Relaxed point defects in Rb2MgSiTe4 (I-42m)

Each is one defect in a periodic cell, named by the atoms that it adds and removes. Nearby atoms may have rearranged, and its site needn't be the most stable one. Unless it was free, the lattice is the bulk crystal's, which may come from another functional.

One Te vacancy (Mg6Rb12Si6Te23, charge +2), relaxed in r2SCAN:
47
Lattice="4.4491 4.4491 10.7721 -4.4491 -4.4491 10.7721 8.8982 -8.8982 0" pbc="T T T"
Te 5.907 -5.855 1.505
Te 3.053 -2.993 1.505
Mg 4.46 -4.443 3.485
Si -0.363 -0.362 4.136
Te 7.465 -7.448 5.358
Te 1.445 -1.441 5.354
Te 3.06 -5.837 5.519
Te 5.869 -3.037 5.493
Si 4.471 -4.431 7.085
Rb 4.358 -8.921 7.169
Rb -0.02 -4.552 7.172
Rb 8.928 -4.265 7.172
Rb 4.638 0.027 7.161
Mg 0.178 0.173 7.377
Te 5.887 -5.842 8.662
Te 3.061 -3.015 8.664
Te 1.447 -7.47 9.12
Te 7.546 -1.36 9.123
Te -1.257 -1.259 9.259
Te 1.577 1.562 9.406
Mg 12.541 -5.251 10.265
Si 0.044 -8.86 10.712
Rb 4.502 -8.754 10.704
Mg 4.443 -4.46 10.686
Rb 0.149 -4.399 10.694
Rb 8.662 -4.372 10.765
Rb 4.532 -0.238 10.77
Si 0.087 0.082 10.94
Te 7.503 -7.458 12.471
Te 1.444 -1.404 12.47
Te 3.045 -5.853 12.712
Te 5.845 -3.067 12.71
Te 11.931 -5.856 12.964
Rb 4.411 -8.878 14.324
Rb 0.022 -4.488 14.332
Si 4.444 -4.456 14.305
Rb 8.834 -4.342 14.364
Rb 4.553 -0.06 14.354
Mg 0.034 0.028 14.451
Te 5.864 -5.863 15.88
Te 3.034 -3.041 15.883
Te 7.477 -10.317 16.392
Te 1.432 1.417 16.44
Mg 4.488 -4.418 17.876
Si 0.002 -0.001 17.974
Te 7.495 -7.47 19.57
Te 1.423 -1.412 19.575

One Te vacancy (Mg6Rb12Si6Te23, charge -2), relaxed in r2SCAN:
47
Lattice="4.4491 4.4491 10.7721 -4.4491 -4.4491 10.7721 8.8982 -8.8982 0" pbc="T T T"
Si 4.478 -4.431 0.085
Te 5.881 -5.829 1.713
Te 3.084 -3.029 1.717
Si 9.244 -8.545 3.519
Mg 4.462 -4.45 3.722
Te 7.476 -7.472 5.229
Te 1.423 -1.411 5.23
Te 3.042 -5.856 5.71
Te 5.876 -3.026 5.713
Mg 8.901 -8.888 7.133
Rb 4.346 0.123 7.149
Rb 4.538 -8.982 7.156
Rb 9.018 -4.555 7.154
Rb -0.086 -4.359 7.157
Si 4.46 -4.445 7.278
Te 5.877 -5.853 8.866
Te 3.056 -3.019 8.864
Te 7.495 -10.298 9.205
Te 1.419 -7.498 9.221
Te 1.435 1.432 9.16
Te 7.508 -1.392 9.276
Mg 4.086 4.068 10.311
Rb 0.007 -4.494 10.746
Si 0.025 0.023 10.746
Rb 4.417 -8.924 10.76
Mg 4.489 -4.414 10.845
Rb 8.986 -4.384 10.799
Rb 4.518 0.076 10.807
Te 7.472 -7.463 12.281
Te 1.43 -1.431 12.286
Te 12.102 -5.686 12.738
Te 3.056 -5.833 12.823
Te 5.885 -3.024 12.866
Mg 8.821 -8.973 14.307
Rb 4.399 -8.944 14.343
Rb -0.066 -4.497 14.334
Rb 9.03 -4.571 14.357
Si 4.46 -4.438 14.43
Rb 4.332 0.124 14.356
Te 7.203 -10.586 15.792
Te 5.863 -5.867 16.003
Te 3.027 -3.032 15.996
Te 1.343 1.342 16.217
Si -0.174 -0.199 17.815
Mg 4.431 -4.459 18.009
Te 7.378 -7.298 19.641
Te 1.638 -1.54 19.671

One Mg vacancy (Mg5Rb12Si6Te24, charge -2), loosely relaxed in r2SCAN:
47
Lattice="4.4491 4.4491 10.7721 -4.4491 -4.4491 10.7721 8.8982 -8.8982 0" pbc="T T T"
Si 4.454 -4.447 0.127
Te 5.846 -5.857 1.738
Te 3.043 -3.05 1.733
Si 0 -0.001 3.603
Mg 4.445 -4.452 3.711
Te 7.46 -7.453 5.189
Te 1.444 -1.442 5.189
Te 3.033 -5.857 5.685
Te 5.868 -3.042 5.67
Mg 0 -0.001 7.083
Rb 4.525 -8.887 7.151
Rb 8.883 -4.516 7.162
Rb 0.015 -4.375 7.163
Rb 4.384 -0.007 7.151
Si 4.453 -4.446 7.262
Te 5.863 -5.864 8.834
Te 3.037 -3.035 8.833
Te 7.493 -10.297 9.069
Te 1.404 1.405 9.061
Te 1.41 -7.496 9.311
Te 7.488 -1.4 9.324
Si 0.003 0.003 10.649
Rb -0.473 -4.477 10.749
Rb 4.421 -9.364 10.754
Mg 4.447 -4.451 10.816
Rb 9.386 -4.418 10.752
Rb 4.482 0.473 10.756
Te 7.483 -7.472 12.202
Te 1.415 -1.422 12.207
Te 3.038 -5.856 12.796
Te 5.862 -3.044 12.785
Te 11.9 -5.888 12.959
Te -3.008 -3.014 12.951
Mg 8.893 -8.899 14.232
Rb 4.498 -8.829 14.357
Rb 8.842 -4.497 14.363
Rb 0.056 -4.397 14.368
Si 4.45 -4.446 14.391
Rb 4.407 -0.068 14.357
Te 5.844 -5.85 16.023
Te 3.053 -3.047 16.024
Te 7.487 -10.307 16.208
Te 1.407 1.407 16.199
Si 0.001 0.001 17.825
Mg 4.447 -4.451 18.054
Te 7.445 -7.434 19.252
Te 1.451 -1.464 19.256

One Si vacancy (Mg6Rb12Si5Te24, charge -4), relaxed in r2SCAN:
47
Lattice="4.4491 4.4491 10.7721 -4.4491 -4.4491 10.7721 8.8982 -8.8982 0" pbc="T T T"
Si 4.446 -4.451 0.1
Mg -0.002 -0.004 0.273
Te 5.848 -5.852 1.698
Te 3.045 -3.045 1.695
Mg 4.442 -4.451 3.761
Te 7.222 -7.214 5.347
Te 1.677 -1.691 5.344
Te 5.862 -3.043 5.742
Te 3.034 -5.868 5.751
Mg 0.004 0 6.666
Rb 4.576 -8.837 7.161
Rb 8.832 -4.57 7.175
Rb 0.059 -4.327 7.172
Rb 4.327 -0.07 7.165
Si 4.448 -4.452 7.341
Te -1.362 -1.361 8.906
Te 1.37 1.363 8.904
Te 5.831 -5.842 8.995
Te 3.06 -3.066 8.993
Te 1.406 -7.504 9.263
Te 7.487 -1.402 9.269
Si 0.002 0.001 10.544
Rb 4.506 -9.058 10.713
Rb 9.059 -4.502 10.709
Rb -0.164 -4.396 10.711
Rb 4.388 0.153 10.717
Mg 4.443 -4.456 10.971
Te 7.49 -7.492 12.201
Te 1.404 -1.413 12.202
Te -2.833 -2.835 12.456
Te 2.827 2.829 12.458
Te 5.878 -3.036 12.942
Te 3.009 -5.872 12.951
Mg -0.009 -0.01 14.201
Rb 4.509 -9.15 14.327
Rb 9.157 -4.515 14.342
Rb -0.263 -4.385 14.336
Rb 4.384 0.247 14.325
Si 4.446 -4.451 14.487
Te 5.868 -5.876 16.047
Te 3.027 -3.024 16.046
Te -1.391 -1.394 16.297
Te 1.378 1.377 16.283
Si -0.005 -0.004 17.917
Mg 4.444 -4.452 18.032
Te 7.488 -7.485 19.471
Te 1.404 -1.419 19.47

One interstitial Te atom (Mg6Rb12Si6Te25, charge -2), loosely relaxed in r2SCAN:
49
Lattice="4.4491 4.4491 10.7721 -4.4491 -4.4491 10.7721 8.8982 -8.8982 0" pbc="T T T"
Te 2.947 -2.943 1.617
Te 5.673 -5.742 2.022
Si 8.878 -8.869 3.573
Mg 4.285 -4.166 3.728
Te 7.481 -7.463 5.186
Te 1.373 -1.381 5.189
Te 2.998 -5.766 5.659
Te 5.868 -2.985 5.739
Mg 8.817 -8.903 7.18
Rb 0.047 -4.429 7.216
Rb 9.089 -4.416 7.228
Rb 4.333 -0.054 7.213
Rb 4.012 -8.792 7.326
Si 4.4 -4.386 7.256
Te 5.801 -5.854 8.789
Te 2.966 -2.999 8.845
Te 7.345 -10.237 9.174
Te 10.189 -7.407 9.156
Te 1.213 -7.16 9.327
Te 6.927 -1.241 9.407
Si 8.824 -8.881 10.721
Si 8.925 -0.152 10.73
Mg 4.367 -4.452 10.795
Rb -0.175 -4.349 10.809
Rb 4.206 -8.942 10.858
Rb 8.616 -4.37 10.886
Rb 4.234 0.253 10.863
Te 1.402 -1.461 12.185
Te 7.435 -7.537 12.381
Te 11.921 -5.75 12.696
Te 5.833 -11.93 12.751
Te 2.984 -5.876 12.789
Te 5.781 -3.079 12.8
Mg 0.068 -0.101 14.219
Rb 4.622 -0.07 14.316
Rb 4.388 -8.902 14.407
Rb 0.033 -4.501 14.355
Si 4.44 -4.533 14.396
Rb 8.905 -4.443 14.456
Te 5.877 -5.924 15.942
Te 1.752 1.182 15.995
Te 3.106 -3.161 16.058
Te -1.204 -1.557 16.23
Si 0.575 -0.384 17.64
Mg 4.414 -4.621 18.245
Te 8.325 -7.723 19.157
Te 1.733 -1.788 19.44
Te 5.905 -6.274 20.07
Mg 0.258 -0.195 21.422

One interstitial Rb atom (Mg6Rb13Si6Te24, charge +1), loosely relaxed in r2SCAN:
49
Lattice="4.4491 4.4491 10.7721 -4.4491 -4.4491 10.7721 8.8982 -8.8982 0" pbc="T T T"
Te 3.145 -3.111 1.417
Te 5.869 -6.005 1.538
Te -0.036 -1.376 1.801
Mg 4.466 -4.441 3.509
Si 0.423 0.156 3.703
Te 7.468 -7.629 5.061
Te 1.581 -1.286 5.436
Te 2.979 -5.771 5.59
Te 5.837 -3.044 5.55
Rb 4.408 -9.01 7.135
Si 4.41 -4.395 7.148
Rb -0.1 -4.342 7.125
Mg 8.836 -8.818 7.249
Rb 8.85 -4.363 7.182
Rb 4.612 0.03 7.204
Te 5.77 -5.894 8.674
Te 2.99 -2.995 8.723
Te 1.453 -7.52 9.07
Te 7.522 -1.389 9.066
Te 7.361 -10.352 9.186
Te 10.102 -7.444 9.364
Rb 4.31 -8.855 10.731
Mg 4.317 -4.53 10.67
Rb 0.11 -4.447 10.738
Rb 8.501 -4.376 10.694
Mg -3.878 -3.942 10.666
Rb 4.415 -0.103 10.695
Si 8.651 -8.922 10.837
Te 7.132 -7.552 12.401
Te 1.278 -1.332 12.421
Te 5.666 -3.036 12.65
Te 2.944 -5.893 12.715
Te 6.182 -11.528 13.01
Rb 10.281 -6.595 13.04
Si 4.337 -4.462 14.285
Mg 8.363 -9.266 14.409
Rb 4.196 -8.887 14.385
Rb 0.022 -4.561 14.372
Rb 8.545 -3.993 14.444
Rb 4.646 0.013 14.402
Te 5.793 -5.872 15.828
Te 3.001 -2.996 15.87
Te 10.056 -7.654 16.277
Te 7.311 -10.451 16.67
Mg 4.453 -4.409 17.839
Si 8.819 -8.962 18.053
Te 1.501 -1.38 19.527
Te 7.48 -7.519 19.668
Si 4.557 -4.532 21.434

One interstitial Mg atom (Mg7Rb12Si6Te24, charge +2), loosely relaxed in r2SCAN:
49
Lattice="4.4491 4.4491 10.7721 -4.4491 -4.4491 10.7721 8.8982 -8.8982 0" pbc="T T T"
Te 5.867 -5.798 1.481
Te 3.055 -2.971 1.478
Mg 4.45 -4.394 3.501
Si 8.95 -8.779 3.759
Te 7.478 -7.436 5.304
Te 1.391 -1.376 5.282
Te 5.85 -3.015 5.526
Te 3.048 -5.794 5.559
Rb 4.419 -8.9 7.114
Rb -0.048 -4.431 7.121
Si 4.449 -4.393 7.129
Rb 8.83 -4.246 7.178
Rb 4.598 -0.011 7.165
Mg 8.888 -8.865 7.296
Te 5.863 -5.83 8.682
Te 3.019 -2.976 8.687
Te 1.42 -7.43 9.068
Te 7.518 -1.33 9.09
Te 7.426 -10.325 9.282
Te 10.276 -7.495 9.345
Mg 4.625 -13.131 10.673
Si 0.024 -8.825 10.662
Rb 4.419 -8.736 10.74
Rb 0.13 -4.43 10.732
Mg 4.427 -4.422 10.66
Rb 8.805 -4.358 10.722
Rb 4.502 -0.041 10.718
Si 8.832 -8.925 10.808
Te 7.521 -7.452 12.504
Te 1.407 -1.339 12.506
Te 5.846 -3.017 12.642
Te 3.036 -5.81 12.69
Te 12.064 -5.638 12.739
Te 5.893 -11.854 12.872
Mg 10.23 -7.53 13.354
Si 4.449 -4.4 14.254
Rb 4.757 0.024 14.333
Rb 4.231 -8.855 14.362
Rb -0.01 -4.614 14.363
Rb 8.866 -4.089 14.353
Mg 8.339 -9.413 14.465
Te 5.868 -5.82 15.821
Te 3.029 -2.978 15.818
Te 10.144 -7.617 16.211
Te 7.251 -10.504 16.652
Mg 4.466 -4.38 17.829
Si 8.792 -8.964 17.963
Te 7.494 -7.431 19.51
Te 1.419 -1.371 19.513

Te in place of one Mg atom (Mg5Rb12Si6Te25, charge +2), loosely relaxed in r2SCAN:
48
Lattice="4.4491 4.4491 10.7721 -4.4491 -4.4491 10.7721 8.8982 -8.8982 0" pbc="T T T"
Te 5.872 -5.88 1.524
Te 3.026 -3.029 1.525
Mg 4.449 -4.454 3.547
Si 0.019 0.012 3.8
Te 7.462 -7.482 5.264
Te 1.423 -1.445 5.262
Te 3.047 -5.848 5.574
Te 5.851 -3.054 5.566
Rb 4.472 -8.847 7.172
Si 4.452 -4.451 7.161
Rb 8.838 -4.485 7.169
Rb 0.051 -4.438 7.179
Rb 4.42 -0.062 7.167
Mg -0.005 -0.013 7.284
Te 5.852 -5.861 8.756
Te 3.042 -3.05 8.755
Te 1.406 -7.494 9.145
Te 7.494 -1.409 9.155
Te 1.417 1.411 9.247
Te 7.468 -10.324 9.26
Te 4.485 -13.293 10.799
Rb 4.441 -8.752 10.773
Rb 0.148 -4.46 10.771
Mg 4.45 -4.451 10.767
Rb 8.764 -4.446 10.762
Rb 4.46 -0.142 10.771
Si 0 -0.006 10.817
Te 7.483 -7.472 12.376
Te 1.423 -1.426 12.38
Te 3.051 -5.841 12.791
Te 5.846 -3.054 12.786
Te 3.068 3.067 12.918
Te -2.996 -3.019 12.983
Mg 0 -0.003 14.31
Rb 4.352 -8.829 14.374
Rb 0.08 -4.55 14.378
Si 4.453 -4.451 14.387
Rb 8.831 -4.358 14.372
Rb 4.55 -0.069 14.368
Te 5.874 -5.888 15.965
Te 3.025 -3.021 15.963
Te -1.447 -1.451 16.267
Te 1.441 1.436 16.284
Si 8.884 -8.905 17.717
Mg 4.449 -4.455 17.93
Te 7.477 -7.506 19.347
Te 1.374 -1.41 19.364
Si 4.453 -4.45 21.498

Mg in place of one Rb atom (Mg7Rb11Si6Te24, charge +1), relaxed in r2SCAN:
48
Lattice="4.4491 4.4491 10.7721 -4.4491 -4.4491 10.7721 8.8982 -8.8982 0" pbc="T T T"
Si 4.627 -4.557 0.178
Te 3.171 -3.096 1.653
Te 5.929 -6.008 1.758
Si 0.037 -0.079 3.536
Mg 4.432 -4.585 3.689
Te 7.514 -7.582 5.138
Te 1.435 -1.517 5.112
Te 2.988 -5.93 5.729
Te 5.831 -3.1 5.66
Rb 8.882 -4.545 7.109
Rb -0.063 -4.428 7.12
Mg 0.013 -0.131 7.105
Si 4.328 -4.402 7.213
Rb 4.488 -0.018 7.161
Rb 4.585 -9.017 7.291
Te 2.931 -2.936 8.764
Te 5.817 -5.715 8.882
Te 10.197 -7.537 9.122
Te -1.491 -1.524 9.065
Te 7.66 -1.334 9.23
Te 1.82 -7.692 9.458
Si 8.758 -8.988 10.607
Rb -0.049 -4.53 10.714
Rb 4.49 0.171 10.747
Mg 4.464 -7.235 10.793
Rb 8.963 -4.477 10.784
Mg 4.457 -4.003 10.809
Te 7.145 -7.629 12.104
Te 1.284 -1.368 12.289
Te 3.119 -5.72 12.747
Te -2.997 -3.137 12.735
Te 3.04 3.019 12.713
Te 5.984 -2.948 12.86
Rb 4.402 -9.053 14.221
Mg 8.677 -8.969 14.28
Rb 4.316 -0.038 14.333
Rb 0.027 -4.471 14.372
Rb 8.952 -4.531 14.413
Si 4.618 -4.433 14.419
Te 5.954 -5.986 15.907
Te 3.167 -3.144 16.045
Te 10.185 -7.586 16.228
Te -1.481 -1.521 16.316
Si 8.816 -8.966 17.873
Mg 4.728 -4.537 18
Te 7.42 -7.554 19.451
Te 1.382 -1.422 19.465
Mg 8.881 -8.846 21.481

Mg in place of one Si atom (Mg7Rb12Si5Te24, charge -2), relaxed in r2SCAN:
48
Lattice="4.4491 4.4491 10.7721 -4.4491 -4.4491 10.7721 8.8982 -8.8982 0" pbc="T T T"
Si 4.447 -4.452 0.042
Mg -0.006 -0.007 0.065
Te 5.853 -5.858 1.633
Te 3.046 -3.039 1.631
Mg -0.001 -0.004 3.557
Mg 4.443 -4.454 3.668
Te 7.354 -7.352 5.305
Te 1.543 -1.556 5.305
Te 3.042 -5.856 5.682
Te 5.848 -3.049 5.67
Mg 0.002 -0.002 6.99
Rb 4.542 -8.859 7.177
Rb 8.853 -4.537 7.186
Rb 0.04 -4.363 7.185
Rb 4.364 -0.048 7.179
Si 4.45 -4.451 7.278
Te 5.847 -5.846 8.903
Te 3.049 -3.058 8.901
Te -1.384 -1.384 9.068
Te 1.387 1.378 9.068
Te 1.404 -7.5 9.219
Te 7.486 -1.402 9.223
Si -0.001 -0.002 10.682
Rb 4.473 -8.989 10.753
Rb 8.986 -4.478 10.751
Rb -0.09 -4.428 10.751
Rb 4.418 0.082 10.755
Mg 4.445 -4.454 10.88
Te 7.489 -7.483 12.292
Te 1.412 -1.414 12.292
Te -2.926 -2.938 12.553
Te 2.925 2.92 12.56
Te 3.025 -5.865 12.868
Te 5.868 -3.039 12.86
Rb 4.482 -9.008 14.35
Mg -0.004 -0.005 14.288
Si 4.449 -4.451 14.423
Rb 9.005 -4.484 14.357
Rb -0.112 -4.417 14.353
Rb 4.416 0.102 14.351
Te 5.868 -5.876 15.99
Te 3.031 -3.025 15.988
Te 7.496 -10.298 16.33
Te 1.396 1.394 16.319
Si 0.001 -0.002 17.92
Mg 4.446 -4.452 17.979
Te 7.488 -7.484 19.482
Te 1.409 -1.419 19.484

Si in place of one Mg atom (Mg5Rb12Si7Te24, charge +2), relaxed in r2SCAN:
48
Lattice="4.4491 4.4491 10.7721 -4.4491 -4.4491 10.7721 8.8982 -8.8982 0" pbc="T T T"
Si 0.003 -0.001 0.007
Te 5.866 -5.87 1.514
Te 3.035 -3.033 1.509
Mg 4.448 -4.452 3.535
Si 0.006 -0.001 3.543
Te 7.5 -7.496 5.086
Te 1.409 -1.405 5.088
Te 5.852 -3.05 5.544
Te 3.047 -5.853 5.55
Si 4.451 -4.45 7.133
Rb 4.418 -8.866 7.193
Rb 0.038 -4.491 7.199
Rb 8.862 -4.412 7.197
Mg 0.001 -0.004 7.177
Rb 4.488 -0.038 7.19
Te 5.86 -5.862 8.717
Te 3.041 -3.038 8.715
Te 1.402 -7.498 9.12
Te 7.489 -1.403 9.129
Te 7.5 -10.294 9.238
Te 1.398 1.388 9.233
Mg 4.449 -4.451 10.741
Rb 4.468 -8.698 10.772
Rb 8.704 -4.473 10.767
Rb 0.204 -4.434 10.765
Rb 4.428 -0.201 10.772
Si 0 -0.003 10.851
Te 7.504 -7.5 12.467
Te 12.014 -5.773 12.503
Te -3.11 -3.123 12.496
Te 1.395 -1.402 12.468
Te 3.053 -5.845 12.78
Te 5.848 -3.055 12.771
Rb 4.395 -8.87 14.336
Rb 0.032 -4.505 14.344
Rb 8.868 -4.394 14.343
Rb 4.51 -0.033 14.336
Si 4.453 -4.448 14.367
Mg -0.002 -0.004 14.477
Te 5.879 -5.88 15.931
Te 3.024 -3.019 15.933
Te 7.478 -10.312 16.528
Te 1.418 1.408 16.519
Mg 4.447 -4.455 17.9
Si 0.002 -0.002 18.032
Te 7.566 -7.559 19.832
Te 1.334 -1.345 19.834
Si 4.452 -4.452 21.477
